Relaxed structures: Cu11Sb3 with Pt on 11 of 22 Cu sites and In on 2 of 6 Sb sites

The cell and atoms relaxed within their starting symmetry. The learned potential PET-MAD chose the sites of any additives.

The crystal (Cu11In2Pt11Sb4), relaxed in r2SCAN:
28
Lattice="6.5913 -0.0637 -0.0172 0.6561 6.561 -0.026 1.7864 1.5884 9.7982" pbc="T T T"
In 1.531 4.352 0.004
Sb 4.517 1.049 0.089
Pt 3.337 5.97 1.229
Pt 6.261 2.636 1.341
Cu 5.934 5.285 1.445
Cu 2.272 2.067 1.468
Pt 1.476 4.314 2.824
Sb 1.178 7.003 2.848
Pt 4.424 0.968 2.891
Sb 4.134 3.731 2.859
Cu 2.328 2.083 4.116
Cu 6.317 2.676 4.232
Cu 5.979 5.366 4.184
Cu 3.361 5.998 4.279
Pt 4.27 3.824 5.531
Pt 1.467 4.257 5.547
Pt 7.867 7.05 5.512
Pt 4.374 0.987 5.668
Cu 6.156 2.543 6.83
Sb 2.395 2.18 6.936
In 6.058 5.415 6.948
Cu 3.207 5.832 6.897
Pt 8.157 4.281 8.339
Cu 5.145 7.598 8.32
Pt 7.89 7.188 8.418
Pt 4.412 3.787 8.478
Cu 6.178 5.568 9.642
Cu 2.591 2.246 9.69
